Relaxed structures from a DFT study of a vacancy of Al next to interstitial H in AlN (P63mc)

They can include metastable forms and reference structures, such as a clean host or a free molecule. Learned potentials proposed many of the starting structures, and made any amorphous part.

A periodic cell (Al149HN150, net moment 2 μB), relaxed in HSE06:
300
Lattice="15.5237 0 0 -7.7618 13.4439 0 0 0 14.9044" pbc="T T T"
Al -0.001 1.792 0.001
Al 3.102 1.792 0.002
Al 6.205 1.792 0.002
Al 9.317 1.792 0.002
Al 12.42 1.792 0.002
Al -1.551 4.482 0.002
Al 1.55 4.482 0.002
Al 4.656 4.478 0.001
Al 10.867 4.478 0.001
Al -3.105 7.171 0.002
Al -0.001 7.17 0.001
Al 3.103 7.171 0.002
Al 6.211 7.172 0.002
Al 9.312 7.172 0.002
Al -4.658 9.859 0.002
Al -1.553 9.858 0.001
Al 1.552 9.858 0.001
Al 4.656 9.859 0.002
Al 7.761 9.86 0.001
Al -6.21 12.548 0.001
Al -3.106 12.545 0.002
Al -0.001 12.544 0.003
Al 3.105 12.545 0.002
Al 6.209 12.548 0.001
N -0.001 1.793 1.899
N 3.102 1.792 1.899
N 6.207 1.789 1.901
N 9.315 1.789 1.901
N 12.42 1.792 1.899
N -1.551 4.482 1.9
N 1.55 4.482 1.9
N 4.653 4.482 1.9
N 7.761 4.481 1.883
N 10.869 4.482 1.9
N -3.103 7.172 1.899
N -0.001 7.17 1.899
N 3.102 7.172 1.899
N 6.207 7.173 1.9
N 9.315 7.173 1.9
N -4.657 9.86 1.899
N -1.553 9.858 1.899
N 1.551 9.858 1.899
N 4.656 9.86 1.899
N 7.761 9.861 1.899
N -6.21 12.548 1.899
N -3.106 12.545 1.899
N -0.001 12.543 1.899
N 3.104 12.545 1.899
N 6.209 12.548 1.899
Al 1.551 0.896 2.485
Al 4.655 0.895 2.482
Al 7.761 0.893 2.478
Al 10.868 0.895 2.482
Al 13.971 0.896 2.485
Al -0.001 3.585 2.485
Al 3.102 3.585 2.482
Al 6.211 3.586 2.471
Al 9.311 3.586 2.471
Al 12.42 3.585 2.482
Al -1.552 6.274 2.485
Al 1.551 6.274 2.485
Al 4.655 6.275 2.48
Al 7.761 6.271 2.472
Al 10.867 6.275 2.48
Al -3.105 8.963 2.484
Al -0.001 8.962 2.485
Al 3.104 8.963 2.484
Al 6.209 8.964 2.483
Al 9.314 8.964 2.483
Al -1.553 11.65 2.485
Al 1.552 11.65 2.485
Al -4.658 11.651 2.485
Al 4.657 11.651 2.485
Al 7.761 11.652 2.485
N 1.551 0.897 4.384
N 4.653 0.894 4.379
N 7.761 0.892 4.374
N 10.869 0.894 4.379
N 13.971 0.897 4.384
N -0.001 3.585 4.383
N 3.101 3.584 4.379
N 6.209 3.585 4.376
N 9.314 3.585 4.376
N 12.421 3.584 4.379
N -1.553 6.274 4.383
N 1.551 6.274 4.383
N 4.655 6.277 4.377
N 7.761 6.275 4.377
N 10.868 6.277 4.377
N -3.105 8.964 4.382
N -0.001 8.963 4.383
N 3.104 8.964 4.382
N 6.209 8.966 4.381
N 9.313 8.966 4.381
N -4.658 11.652 4.383
N -1.554 11.651 4.383
N 1.552 11.651 4.383
N 4.657 11.652 4.383
N 7.761 11.653 4.383
Al -0.001 1.793 4.969
Al 3.104 1.793 4.968
Al 6.209 1.788 4.952
Al 9.314 1.788 4.952
Al 12.418 1.793 4.968
Al -1.553 4.482 4.967
Al 1.551 4.482 4.967
Al 4.653 4.484 4.953
Al 7.761 4.482 4.951
Al 10.869 4.484 4.953
Al -3.105 7.171 4.967
Al -0.001 7.17 4.968
Al 3.103 7.171 4.967
Al 6.207 7.173 4.958
Al 9.316 7.173 4.958
Al -4.657 9.86 4.967
Al -1.553 9.859 4.968
Al 1.552 9.859 4.968
Al 4.656 9.86 4.967
Al 7.761 9.861 4.966
Al -6.21 12.549 4.968
Al -3.106 12.547 4.967
Al -0.001 12.546 4.966
Al 3.104 12.547 4.967
Al 6.209 12.549 4.968
N 6.212 1.787 6.848
N 9.311 1.787 6.848
N 4.654 4.487 6.849
N 10.868 4.487 6.849
N -0.001 1.794 6.867
N 3.107 1.795 6.867
N 12.415 1.795 6.867
N -1.553 4.482 6.866
N 1.552 4.482 6.866
N 7.761 4.485 6.863
N -3.105 7.171 6.866
N -0.001 7.171 6.867
N 3.104 7.171 6.866
N 6.207 7.174 6.857
N 9.315 7.174 6.857
N -4.657 9.861 6.865
N -1.553 9.858 6.866
N 1.551 9.858 6.866
N 4.655 9.861 6.865
N 7.761 9.861 6.865
N -6.21 12.55 6.867
N -3.105 12.548 6.865
N -0.001 12.545 6.865
N 3.103 12.548 6.865
N 6.208 12.55 6.867
Al 7.761 0.894 7.446
Al 3.107 3.588 7.45
Al 6.211 3.585 7.404
Al 9.311 3.585 7.404
Al 12.416 3.589 7.45
Al 4.657 6.275 7.446
Al 7.761 6.278 7.422
Al 10.866 6.275 7.446
Al 6.208 8.966 7.448
Al 9.315 8.966 7.448
Al 1.553 0.899 7.453
Al 4.66 0.897 7.45
Al 10.863 0.897 7.45
Al 13.969 0.899 7.453
Al -0.001 3.586 7.451
Al -1.553 6.274 7.451
Al 1.552 6.274 7.451
Al -3.105 8.964 7.451
Al -0.001 8.963 7.452
Al 3.104 8.964 7.451
Al -4.658 11.653 7.451
Al -1.553 11.651 7.451
Al 1.552 11.651 7.451
Al 4.656 11.653 7.451
Al 7.761 11.654 7.452
N 4.654 0.885 9.35
N 7.761 0.884 9.348
N 10.868 0.885 9.35
N 6.016 3.472 9.281
N 9.506 3.472 9.281
N -0.001 3.585 9.349
N 3.095 3.589 9.349
N 12.427 3.589 9.349
N 4.654 6.281 9.348
N 10.869 6.281 9.348
N 7.761 6.36 9.319
N -3.106 8.965 9.35
N 3.105 8.965 9.35
N 6.208 8.969 9.346
N 9.315 8.969 9.346
N -4.66 11.651 9.349
N 4.659 11.651 9.349
N 7.761 11.654 9.35
N 1.553 0.898 9.351
N 13.97 0.898 9.351
N -1.552 6.275 9.351
N 1.551 6.275 9.351
N -0.001 8.962 9.35
N -1.554 11.648 9.35
N 1.553 11.648 9.35
H 7.761 5.413 9.708
Al -0.001 1.793 9.937
Al 3.107 1.794 9.938
Al 12.415 1.794 9.938
Al -1.546 4.484 9.939
Al 1.545 4.484 9.939
Al -3.1 7.176 9.938
Al -0.001 7.172 9.938
Al 3.099 7.176 9.938
Al -4.658 9.862 9.937
Al -1.553 9.857 9.937
Al 1.552 9.857 9.937
Al 4.656 9.862 9.937
Al 7.761 9.863 9.936
Al -6.21 12.55 9.936
Al -3.108 12.539 9.939
Al -0.001 12.535 9.939
Al 3.107 12.539 9.939
Al 6.209 12.55 9.936
Al 6.216 1.746 9.969
Al 9.306 1.746 9.969
Al 4.621 4.511 9.969
Al 10.901 4.511 9.969
Al 6.184 7.19 9.951
Al 9.338 7.19 9.951
N -0.001 1.793 11.834
N 3.105 1.793 11.835
N 6.208 1.779 11.846
N 9.315 1.779 11.846
N 12.418 1.793 11.835
N -1.552 4.481 11.836
N 1.55 4.481 11.836
N 4.649 4.485 11.846
N 10.874 4.485 11.846
N -3.106 7.17 11.835
N -0.001 7.17 11.835
N 3.105 7.17 11.835
N 6.206 7.174 11.836
N 9.316 7.174 11.836
N -4.659 9.859 11.834
N -1.553 9.857 11.835
N 1.552 9.857 11.835
N 4.657 9.859 11.834
N 7.761 9.861 11.834
N -6.21 12.548 11.834
N -3.107 12.544 11.836
N -0.001 12.545 11.836
N 3.106 12.544 11.836
N 6.209 12.548 11.834
N 7.761 4.474 11.944
Al 1.551 0.897 12.421
Al 4.653 0.893 12.428
Al 7.761 0.893 12.436
Al 10.869 0.893 12.428
Al 13.971 0.897 12.421
Al -0.001 3.585 12.423
Al 3.102 3.584 12.428
Al 6.226 3.591 12.407
Al 9.297 3.591 12.407
Al 12.42 3.584 12.428
Al -1.553 6.274 12.422
Al 1.552 6.274 12.422
Al 4.659 6.275 12.431
Al 7.761 6.253 12.412
Al 10.863 6.275 12.431
Al -3.106 8.963 12.422
Al -0.001 8.962 12.422
Al 3.105 8.963 12.422
Al 6.21 8.963 12.425
Al 9.312 8.963 12.425
Al -1.554 11.65 12.423
Al 1.553 11.65 12.423
Al -4.659 11.65 12.422
Al 4.658 11.65 12.422
Al 7.761 11.653 12.421
N 1.551 0.896 14.318
N 4.652 0.891 14.323
N 7.761 0.892 14.329
N 10.87 0.891 14.323
N 13.972 0.896 14.318
N -0.001 3.585 14.32
N 3.099 3.584 14.323
N 6.193 3.575 14.326
N 9.329 3.575 14.326
N 12.423 3.584 14.323
N -1.553 6.274 14.32
N 1.551 6.274 14.32
N 4.656 6.275 14.325
N 7.761 6.288 14.326
N 10.867 6.275 14.325
N -3.105 8.963 14.319
N -0.001 8.962 14.319
N 3.104 8.963 14.319
N 6.208 8.966 14.321
N 9.314 8.966 14.321
N -1.553 11.65 14.32
N 1.552 11.65 14.32
N -4.659 11.651 14.32
N 4.658 11.651 14.32
N 7.761 11.652 14.319
Al 7.761 4.478 14.866

A periodic cell (Al149HN150, charge -1, net moment 1 μB), relaxed in HSE06:
300
Lattice="15.5237 0 0 -7.7618 13.4439 0 0 0 14.9044" pbc="T T T"
Al 0 1.793 0.001
Al 3.104 1.793 0.001
Al 6.208 1.793 -0.001
Al 12.419 1.793 -0.001
Al 1.552 4.48 0.001
Al 0 7.17 0.001
Al 3.103 7.17 0.001
Al -4.653 9.862 0.005
Al -1.552 9.86 0.001
Al 1.552 9.86 0.003
Al 4.655 9.86 0.001
Al 7.756 9.862 0.005
Al -6.21 12.548 0.001
Al -3.104 12.549 0.002
Al 0 12.549 0.002
Al 3.104 12.549 0.002
Al 6.208 12.549 0.002
N 0 1.793 1.899
N 3.104 1.793 1.899
N 6.209 1.793 1.897
N 9.314 1.792 1.896
N 12.419 1.793 1.897
N -1.552 4.481 1.895
N 1.552 4.481 1.899
N 4.656 4.481 1.895
N 7.76 4.481 1.887
N 10.867 4.481 1.887
N -3.104 7.171 1.89
N 0 7.171 1.899
N 3.104 7.171 1.899
N 6.208 7.171 1.89
N 9.314 7.171 1.877
N -4.657 9.861 1.9
N -1.552 9.861 1.898
N 1.552 9.86 1.9
N 4.655 9.861 1.898
N 7.761 9.861 1.9
N -6.21 12.549 1.899
N -3.105 12.549 1.9
N -0.001 12.548 1.9
N 3.104 12.548 1.9
N 6.209 12.549 1.9
Al 1.552 0.898 2.487
Al 4.658 0.898 2.486
Al 7.762 0.899 2.485
Al 10.865 0.899 2.485
Al 13.97 0.898 2.486
Al -0.002 3.587 2.487
Al 3.106 3.587 2.487
Al 6.211 3.588 2.483
Al 9.314 3.589 2.479
Al 12.416 3.588 2.483
Al -1.555 6.274 2.483
Al 1.552 6.274 2.486
Al 4.659 6.274 2.483
Al 7.764 6.274 2.475
Al 10.864 6.274 2.475
Al -3.104 8.96 2.483
Al -0.001 8.963 2.486
Al 3.104 8.963 2.486
Al 6.208 8.96 2.483
Al 9.314 8.957 2.481
Al -4.658 11.652 2.487
Al -1.553 11.652 2.487
Al 1.552 11.653 2.487
Al 4.656 11.652 2.487
Al 7.761 11.652 2.487
N 1.552 0.898 4.384
N 4.657 0.898 4.383
N 7.761 0.898 4.382
N 10.866 0.898 4.382
N 13.97 0.898 4.383
N -0.002 3.587 4.384
N 3.105 3.587 4.384
N 6.21 3.588 4.378
N 9.314 3.587 4.373
N 12.417 3.588 4.378
N -1.554 6.275 4.378
N 1.552 6.275 4.383
N 4.658 6.275 4.378
N 7.763 6.275 4.367
N 10.865 6.275 4.367
N -3.104 8.964 4.376
N 0 8.964 4.382
N 3.104 8.964 4.382
N 6.208 8.964 4.376
N 9.314 8.96 4.378
N -4.658 11.654 4.382
N -1.553 11.653 4.383
N 1.552 11.653 4.383
N 4.656 11.653 4.383
N 7.761 11.654 4.382
Al -0.002 1.796 4.972
Al 3.105 1.796 4.972
Al 6.211 1.799 4.972
Al 9.314 1.8 4.971
Al 12.416 1.799 4.972
Al -1.558 4.485 4.974
Al 1.552 4.483 4.973
Al 4.661 4.485 4.974
Al 7.764 4.488 4.975
Al 10.863 4.488 4.975
Al -3.112 7.168 4.974
Al -0.004 7.169 4.971
Al 3.107 7.169 4.971
Al 6.216 7.168 4.974
Al 9.314 7.161 4.981
Al -4.657 9.857 4.965
Al -1.554 9.858 4.97
Al 1.552 9.859 4.97
Al 4.658 9.858 4.97
Al 7.76 9.857 4.965
Al -6.21 12.549 4.971
Al -3.105 12.55 4.971
Al 6.208 12.55 4.971
Al -0.001 12.551 4.971
Al 3.104 12.551 4.971
N -0.001 1.794 6.869
N 3.104 1.794 6.869
N 6.209 1.795 6.867
N 9.314 1.793 6.866
N 12.418 1.795 6.867
N -1.556 4.484 6.87
N 1.552 4.482 6.869
N 4.659 4.484 6.87
N 7.765 4.482 6.859
N 10.862 4.482 6.859
N -3.105 7.177 6.856
N -0.001 7.171 6.865
N 3.104 7.171 6.865
N 6.208 7.177 6.856
N 9.314 7.17 6.865
N -4.655 9.863 6.859
N -1.551 9.862 6.866
N 1.552 9.861 6.867
N 4.655 9.862 6.866
N 7.759 9.863 6.859
N -6.21 12.549 6.868
N -3.105 12.55 6.867
N -0.001 12.549 6.867
N 3.104 12.549 6.867
N 6.208 12.55 6.867
Al 9.314 8.951 7.424
Al 1.552 0.898 7.455
Al 4.659 0.9 7.455
Al 7.762 0.901 7.455
Al 10.865 0.901 7.455
Al 13.968 0.9 7.455
Al -0.005 3.59 7.458
Al 3.108 3.59 7.458
Al 6.22 3.595 7.467
Al 9.314 3.596 7.46
Al 12.407 3.595 7.467
Al -1.563 6.279 7.464
Al 1.552 6.276 7.455
Al 4.667 6.279 7.464
Al 7.77 6.28 7.528
Al 10.857 6.28 7.528
Al -3.106 8.956 7.453
Al -0.001 8.962 7.454
Al 3.105 8.962 7.454
Al 6.209 8.956 7.453
Al -4.656 11.649 7.451
Al 7.76 11.649 7.451
Al -1.552 11.652 7.454
Al 1.552 11.653 7.453
Al 4.656 11.652 7.454
N 7.633 6.219 9.344
N 10.994 6.219 9.344
N 9.314 9.039 9.326
N 1.552 0.893 9.353
N 4.653 0.888 9.352
N 7.762 0.891 9.353
N 10.865 0.891 9.353
N 13.974 0.888 9.352
N 0.001 3.583 9.354
N 3.103 3.583 9.354
N 6.2 3.558 9.358
N 9.314 3.577 9.353
N 12.427 3.558 9.358
N -1.516 6.279 9.357
N 1.552 6.275 9.352
N 4.619 6.279 9.357
N -3.091 8.967 9.351
N 0.006 8.967 9.352
N 3.098 8.967 9.352
N 6.194 8.967 9.351
N -4.657 11.648 9.351
N 7.761 11.648 9.351
N -1.551 11.652 9.352
N 1.552 11.652 9.352
N 4.654 11.652 9.352
H 9.314 8.045 9.594
Al -0.002 1.793 9.936
Al 3.106 1.793 9.936
Al 6.209 1.787 9.937
Al 9.314 1.801 9.935
Al 12.419 1.787 9.937
Al -1.563 4.487 9.93
Al 1.552 4.483 9.935
Al 4.666 4.487 9.93
Al 7.765 4.515 9.924
Al 10.862 4.515 9.924
Al -3.111 7.152 9.928
Al 0.008 7.172 9.939
Al 3.095 7.172 9.939
Al 6.214 7.152 9.928
Al -4.63 9.856 9.939
Al -1.548 9.857 9.936
Al 1.552 9.862 9.938
Al 4.651 9.857 9.936
Al 7.733 9.856 9.939
Al -6.21 12.544 9.935
Al -3.105 12.545 9.935
Al 0.001 12.549 9.937
Al 3.103 12.549 9.937
Al 6.208 12.545 9.935
N 0 1.79 11.836
N 3.104 1.79 11.836
N 6.206 1.782 11.838
N 9.314 1.785 11.837
N 12.421 1.782 11.838
N -1.55 4.48 11.836
N 1.552 4.482 11.837
N 4.654 4.48 11.836
N 7.756 4.461 11.839
N 10.871 4.461 11.839
N -3.081 7.178 11.842
N 0.008 7.174 11.841
N 3.095 7.174 11.841
N 6.184 7.178 11.842
N -4.651 9.865 11.834
N -1.549 9.862 11.838
N 1.552 9.862 11.838
N 4.653 9.862 11.838
N 7.754 9.865 11.834
N -6.21 12.546 11.836
N -3.104 12.547 11.835
N 0 12.546 11.837
N 3.103 12.546 11.837
N 6.208 12.547 11.835
N 9.314 7.177 12.075
Al 1.552 0.897 12.42
Al 4.656 0.895 12.421
Al 7.762 0.895 12.42
Al 10.865 0.895 12.42
Al 13.971 0.895 12.421
Al -0.001 3.585 12.417
Al 3.105 3.585 12.417
Al 6.207 3.578 12.412
Al 9.314 3.584 12.412
Al 12.42 3.578 12.412
Al 7.718 6.249 12.381
Al 10.909 6.249 12.381
Al -1.543 6.274 12.417
Al 1.552 6.274 12.424
Al 4.646 6.274 12.417
Al -3.099 8.959 12.421
Al 0.001 8.964 12.422
Al 3.102 8.964 12.422
Al 6.203 8.959 12.421
Al 9.314 9.014 12.429
Al -4.654 11.656 12.421
Al -1.551 11.652 12.421
Al 1.552 11.652 12.422
Al 4.655 11.652 12.421
Al 7.757 11.656 12.421
N 1.552 0.896 14.319
N 4.655 0.895 14.32
N 7.761 0.895 14.32
N 10.867 0.895 14.32
N 13.972 0.895 14.32
N 0.001 3.583 14.318
N 3.102 3.583 14.318
N 6.204 3.581 14.315
N 9.314 3.581 14.316
N 12.423 3.581 14.315
N -1.547 6.273 14.318
N 1.552 6.273 14.323
N 4.651 6.273 14.318
N 7.752 6.27 14.305
N 10.875 6.27 14.305
N -3.104 8.967 14.32
N 0 8.964 14.322
N 3.103 8.964 14.322
N 6.207 8.967 14.32
N 9.314 8.976 14.325
N -4.657 11.653 14.319
N -1.553 11.653 14.32
N 1.552 11.652 14.321
N 4.656 11.653 14.32
N 7.76 11.653 14.319
Al 9.314 1.793 14.902
Al -1.553 4.48 14.901
Al 4.656 4.48 14.901
Al 7.76 4.479 14.892
Al 10.867 4.479 14.892
Al -3.103 7.169 14.895
Al 6.207 7.169 14.895
Al 9.314 7.164 14.878

A periodic cell (Al149HN150, charge -2), relaxed in HSE06:
300
Lattice="15.5237 0 0 -7.7618 13.4439 0 0 0 14.9044" pbc="T T T"
Al -0.001 1.787 0.003
Al 3.104 1.795 0.004
Al 6.21 1.787 0.003
Al 9.293 1.781 0.015
Al 12.439 1.781 0.015
Al -1.556 4.475 0.002
Al 1.552 4.482 0.003
Al 4.656 4.482 0.003
Al 7.764 4.475 0.002
Al 10.866 4.473 0.003
Al -3.103 7.17 0.002
Al -0.001 7.166 0.003
Al 3.104 7.185 -0.001
Al 6.209 7.166 0.003
Al 9.312 7.17 0.002
Al -4.658 9.862 0.001
Al -6.203 12.55 0.006
Al -3.112 12.549 0.006
N 0.002 1.795 1.903
N 3.104 1.796 1.903
N 6.207 1.795 1.903
N 9.309 1.803 1.905
N 12.423 1.803 1.905
N -1.553 4.482 1.901
N 1.552 4.481 1.903
N 4.656 4.481 1.903
N 7.761 4.482 1.901
N 10.866 4.483 1.902
N -3.106 7.169 1.901
N -0.003 7.163 1.904
N 3.104 7.167 1.901
N 6.211 7.163 1.904
N 9.314 7.169 1.901
N -4.658 9.86 1.901
N -1.556 9.859 1.899
N 1.548 9.85 1.901
N 4.66 9.85 1.901
N 7.764 9.859 1.899
N -6.202 12.552 1.906
N -3.113 12.552 1.906
N -0.019 12.554 1.904
N 6.227 12.554 1.904
N 3.104 12.57 2.204
Al 1.551 0.897 2.486
Al 4.658 0.897 2.486
Al 7.767 0.888 2.485
Al 10.866 0.888 2.507
Al 13.965 0.888 2.485
Al -0.002 3.584 2.485
Al 3.104 3.587 2.487
Al 6.21 3.584 2.485
Al 9.313 3.583 2.489
Al 12.419 3.583 2.489
Al -1.552 6.274 2.486
Al 1.553 6.278 2.483
Al 4.655 6.278 2.483
Al 7.76 6.274 2.486
Al 10.866 6.274 2.486
Al -3.102 8.965 2.481
Al 0.007 8.968 2.475
Al 3.104 8.977 2.473
Al 6.202 8.968 2.475
Al 9.311 8.965 2.481
Al -4.658 11.653 2.488
Al -1.55 11.655 2.48
Al 1.57 11.667 2.454
Al 4.638 11.667 2.454
Al 7.758 11.655 2.48
N 1.554 0.899 4.386
N 4.654 0.899 4.386
N 7.759 0.902 4.388
N 13.973 0.902 4.388
N 10.866 0.96 4.422
N 0.001 3.588 4.386
N 3.104 3.586 4.386
N 6.208 3.588 4.386
N 9.308 3.599 4.388
N 12.424 3.599 4.388
N -1.555 6.274 4.385
N 1.551 6.272 4.384
N 4.657 6.272 4.384
N 7.763 6.274 4.385
N 10.866 6.276 4.386
N -3.108 8.961 4.383
N -0.009 8.952 4.379
N 3.104 8.959 4.381
N 6.218 8.952 4.379
N 9.316 8.961 4.383
N 1.505 11.627 4.398
N 4.703 11.627 4.398
N -4.658 11.651 4.387
N -1.567 11.651 4.383
N 7.775 11.651 4.383
Al 3.104 12.547 4.818
Al -0.002 1.793 4.968
Al 3.104 1.794 4.971
Al 6.21 1.793 4.968
Al 9.311 1.803 4.978
Al 12.422 1.803 4.978
Al -1.551 4.485 4.971
Al 1.552 4.483 4.97
Al 4.656 4.483 4.97
Al 7.76 4.485 4.971
Al 10.866 4.483 4.97
Al -3.105 7.172 4.969
Al -0.001 7.171 4.966
Al 3.104 7.175 4.963
Al 6.21 7.171 4.966
Al 9.313 7.172 4.969
Al -4.658 9.859 4.968
Al -1.552 9.86 4.962
Al 1.546 9.858 4.958
Al 4.663 9.858 4.958
Al 7.76 9.86 4.962
Al -6.209 12.548 4.968
Al -3.107 12.548 4.968
Al -0.005 12.543 4.963
Al 6.214 12.543 4.963
N 3.104 12.55 6.801
N 0.005 1.797 6.866
N 3.104 1.795 6.869
N 6.204 1.797 6.866
N 9.304 1.802 6.874
N 12.428 1.802 6.874
N -1.551 4.485 6.871
N 1.552 4.482 6.869
N 4.656 4.482 6.869
N 7.759 4.485 6.871
N 10.866 4.485 6.87
N -3.106 7.171 6.869
N -0.002 7.168 6.865
N 3.104 7.165 6.862
N 6.21 7.168 6.865
N 9.314 7.171 6.869
N 1.55 9.849 6.859
N 4.659 9.849 6.859
N -4.658 9.859 6.868
N -1.555 9.858 6.862
N 7.764 9.858 6.862
N -6.207 12.55 6.867
N -3.108 12.55 6.867
N -0.011 12.553 6.863
N 6.22 12.553 6.863
Al 7.759 0.896 7.449
Al 10.866 0.881 7.417
Al 13.973 0.896 7.449
Al 0.001 8.965 7.449
Al 3.104 8.963 7.442
Al 6.207 8.965 7.449
Al -1.552 11.652 7.45
Al 1.563 11.658 7.41
Al 4.645 11.658 7.41
Al 7.76 11.652 7.45
Al 1.552 0.897 7.454
Al 4.657 0.897 7.454
Al 0 3.586 7.455
Al 3.104 3.587 7.455
Al 6.208 3.586 7.455
Al 9.313 3.586 7.457
Al 12.419 3.586 7.457
Al -1.551 6.276 7.456
Al 1.552 6.277 7.453
Al 4.656 6.277 7.453
Al 7.76 6.276 7.456
Al 10.866 6.276 7.456
Al -3.103 8.966 7.455
Al 9.312 8.966 7.455
Al -4.658 11.653 7.455
N 7.758 0.9 9.342
N 10.866 0.893 9.327
N 13.974 0.9 9.342
N 1.551 6.274 9.35
N 4.657 6.274 9.35
N -0.004 8.962 9.343
N 3.104 8.959 9.333
N 6.213 8.962 9.343
N -1.556 11.65 9.344
N 7.764 11.65 9.344
N 1.553 11.652 9.314
N 4.655 11.652 9.314
N 1.552 0.897 9.351
N 4.656 0.897 9.351
N 0 3.587 9.353
N 3.104 3.586 9.353
N 6.208 3.587 9.353
N 9.314 3.59 9.353
N 12.418 3.59 9.353
N -1.553 6.275 9.353
N 7.761 6.275 9.353
N 10.866 6.276 9.354
N -3.105 8.964 9.353
N 9.313 8.964 9.353
N -4.658 11.652 9.352
Al -0.003 1.791 9.94
Al 3.104 1.792 9.94
Al 6.212 1.791 9.94
Al 9.317 1.786 9.925
Al 12.415 1.786 9.925
Al -1.553 4.482 9.941
Al 1.551 4.484 9.941
Al 4.657 4.484 9.941
Al 7.761 4.482 9.941
Al 10.866 4.482 9.941
Al -3.104 7.173 9.942
Al 0.001 7.177 9.941
Al 3.104 7.178 9.939
Al 6.207 7.177 9.941
Al 9.312 7.173 9.942
Al -4.658 9.861 9.942
Al -1.548 9.862 9.943
Al 1.556 9.866 9.926
Al 4.653 9.866 9.926
Al 7.756 9.862 9.943
Al -6.214 12.546 9.941
Al -3.101 12.546 9.941
Al 0.008 12.545 9.926
Al 3.104 12.538 9.928
Al 6.2 12.545 9.926
N 0.001 1.795 11.835
N 3.104 1.794 11.836
N 6.208 1.795 11.835
N 9.314 1.793 11.821
N 12.418 1.793 11.821
N -1.553 4.481 11.837
N 1.551 4.482 11.837
N 4.657 4.482 11.837
N 7.762 4.481 11.837
N 10.866 4.482 11.838
N -3.105 7.171 11.839
N -0.001 7.171 11.835
N 3.104 7.167 11.833
N 6.209 7.171 11.835
N 9.314 7.171 11.839
N -4.658 9.859 11.838
N -1.55 9.861 11.838
N 1.556 9.851 11.806
N 4.653 9.851 11.806
N 7.758 9.861 11.838
N -6.21 12.548 11.834
N -3.105 12.548 11.834
N 3.104 12.541 11.81
N -0.005 12.556 11.805
N 6.214 12.556 11.805
Al 1.55 0.894 12.424
Al 4.659 0.894 12.424
Al 7.766 0.885 12.419
Al 10.866 0.871 12.394
Al 13.966 0.885 12.419
Al -0.001 3.583 12.425
Al 3.104 3.586 12.424
Al 6.209 3.583 12.425
Al 9.314 3.576 12.422
Al 12.418 3.576 12.422
Al -1.55 6.276 12.426
Al 1.553 6.279 12.425
Al 4.655 6.279 12.425
Al 7.758 6.276 12.426
Al 10.866 6.274 12.427
Al -3.1 8.968 12.428
Al 0.015 8.975 12.436
Al 3.104 8.976 12.421
Al 6.193 8.975 12.436
Al 9.308 8.968 12.428
Al -4.658 11.655 12.426
Al -1.537 11.658 12.434
Al 7.745 11.658 12.434
Al 1.556 11.65 12.474
Al 4.652 11.65 12.474
N 1.558 0.901 14.322
N 4.651 0.901 14.322
N 7.75 0.9 14.316
N 13.982 0.9 14.316
N 10.866 0.966 14.289
N 0.001 3.584 14.323
N 3.104 3.586 14.321
N 6.207 3.584 14.323
N 9.314 3.578 14.32
N 12.418 3.578 14.32
N -1.557 6.263 14.322
N 1.553 6.267 14.322
N 4.655 6.267 14.322
N 7.765 6.263 14.322
N 10.866 6.27 14.323
N -0.01 8.931 14.326
N 6.219 8.931 14.326
N -3.107 8.96 14.323
N 3.104 8.955 14.313
N 9.315 8.96 14.323
N 1.398 11.58 14.267
N 4.811 11.58 14.267
N -4.658 11.653 14.322
N -1.593 11.658 14.324
N 7.801 11.658 14.324
H 3.104 13.429 14.608
Al -1.539 9.866 14.898
Al 1.558 9.905 14.893
Al 4.65 9.905 14.893
Al 7.747 9.866 14.898
Al 0.017 12.523 14.899
Al 6.191 12.523 14.899
